Relaxed structures: P4/nmm AgLaOS(102) on F-43m CdS(110)

1 cell of AgLaOS(102) on 2 of CdS(110), with [010] along [1-10]; the film is strained by +2.3% and −3.2% in the plane and +0.7% along its normal. The learned potential PET-MAD placed the film on the substrate, for up to three pairs of terminations. DFT then relaxed up to 6 Å on each side of the interface, with the rest of the substrate held and the rest of the film rigid, and the same atoms of each slab alone.

The interface (12 Ag, 22 Cd, 12 La, 12 O and 34 S atoms), relaxed in r2SCAN+rVV10:
92
Lattice="4.1451 0 0 0 11.7241 0 0 0 53.76" pbc="T T F"
S 2.08 1.59 7.206
S 2.08 7.452 7.206
Cd 0.007 0.443 7.854
Cd 0.007 6.305 7.854
Cd 2.078 2.964 9.303
Cd 2.078 8.827 9.303
S 0.005 4.418 9.472
S 0.005 10.28 9.472
S 2.076 1.511 11.443
S 2.076 7.373 11.443
Cd 0.003 0.048 11.537
Cd 0.003 5.91 11.537
Cd 2.072 2.931 13.547
S 0 4.396 13.547
Cd 2.072 8.793 13.547
S 0 10.258 13.547
Cd 0 0 15.62
S 2.072 1.466 15.62
Cd 0 5.862 15.62
S 2.072 7.327 15.62
Cd 2.072 2.931 17.692
S 0 4.396 17.692
Cd 2.072 8.793 17.692
S 0 10.258 17.692
Cd 0 0 19.765
S 2.072 1.466 19.765
Cd 0 5.862 19.765
S 2.072 7.327 19.765
Cd 2.072 2.931 21.838
S 0 4.396 21.838
Cd 2.072 8.793 21.838
S 0 10.258 21.838
S 2.065 1.2 23.736
Cd 4.14 6.12 23.735
S 2.067 7.54 24.044
Cd 4.137 11.482 24.067
Cd 2.056 2.898 25.535
S 4.129 4.311 25.477
Cd 2.059 8.717 26.393
S 4.132 10.281 26.365
Cd 4.126 5.33 27.681
Cd 4.128 0.6 27.938
S 2.055 2.025 27.856
S 2.054 6.86 28.125
O 4.126 4.484 29.76
Ag 4.126 10.268 30.26
La 2.053 3.56 30.542
S 4.127 1.13 30.557
La 4.126 6.73 30.688
S 2.054 9.092 31.112
O 2.053 5.712 31.414
Ag 2.054 0.006 31.651
O 4.125 7.042 32.996
Ag 4.126 1.158 33.24
S 4.125 3.759 33.278
La 4.125 9.279 33.744
La 2.053 6.126 33.776
S 2.053 11.653 34.3
Ag 2.053 2.613 34.522
O 2.053 8.342 34.528
Ag 4.126 3.781 36.053
O 4.126 9.673 36.059
S 4.127 6.382 36.403
La 4.127 0.174 36.77
La 2.051 8.768 36.855
S 2.053 2.555 37.228
Ag 2.054 5.149 37.557
O 2.053 10.998 37.568
O 4.126 0.571 39.093
Ag 4.126 6.403 39.087
S 4.127 9.004 39.437
La 4.127 2.796 39.803
La 2.051 11.389 39.889
S 2.053 5.177 40.262
O 2.053 1.896 40.602
Ag 2.054 7.77 40.59
O 4.125 3.226 42.126
Ag 4.124 9.09 42.108
S 4.128 11.688 42.454
La 4.125 5.48 42.757
La 2.049 2.319 42.909
S 2.057 7.845 43.268
O 2.054 4.579 43.571
Ag 2.052 10.436 43.622
O 4.124 5.918 45.097
Ag 4.125 11.581 45.134
S 4.125 2.684 45.753
La 2.051 5.012 45.829
La 4.124 8.093 45.888
Ag 2.052 1.337 46.317
S 2.054 10.473 46.307
O 2.055 7.194 46.594

The strained slab of P4/nmm AgLaOS(102) alone (12 Ag, 12 La, 12 O and 12 S atoms), relaxed in r2SCAN+rVV10:
48
Lattice="4.1451 0 0 0 11.7241 0 0 0 30.24" pbc="T T F"
O 4.122 4.405 6.825
Ag 4.122 10.252 7.149
S 4.121 1.119 7.154
La 2.047 3.489 7.53
La 4.121 6.577 7.604
S 2.049 8.917 7.719
Ag 2.049 0.003 8.291
O 2.049 5.668 8.324
Ag 4.121 1.146 9.813
O 4.121 7.003 9.864
S 4.122 3.743 10.179
La 4.121 9.27 10.529
La 2.049 6.102 10.677
S 2.049 11.626 11.002
Ag 2.049 2.492 11.317
O 2.049 8.354 11.321
Ag 4.122 3.793 12.842
O 4.122 9.686 12.849
S 4.123 6.395 13.192
La 4.123 0.187 13.559
La 2.047 8.78 13.644
S 2.049 2.568 14.017
Ag 2.05 5.161 14.346
O 2.049 11.01 14.357
O 4.122 0.584 15.883
Ag 4.122 6.415 15.876
S 4.123 9.016 16.226
La 4.123 2.809 16.593
La 2.047 11.402 16.678
S 2.049 5.19 17.051
O 2.049 1.908 17.391
Ag 2.05 7.783 17.38
O 4.121 3.239 18.915
Ag 4.12 9.103 18.897
S 4.124 11.701 19.243
La 4.121 5.492 19.546
La 2.045 2.331 19.699
S 2.053 7.858 20.057
O 2.05 4.592 20.36
Ag 2.048 10.448 20.411
O 4.12 5.931 21.887
Ag 4.121 11.593 21.923
S 4.122 2.696 22.542
La 2.047 5.024 22.618
La 4.12 8.106 22.677
Ag 2.048 1.35 23.107
S 2.05 10.486 23.096
O 2.051 7.206 23.383
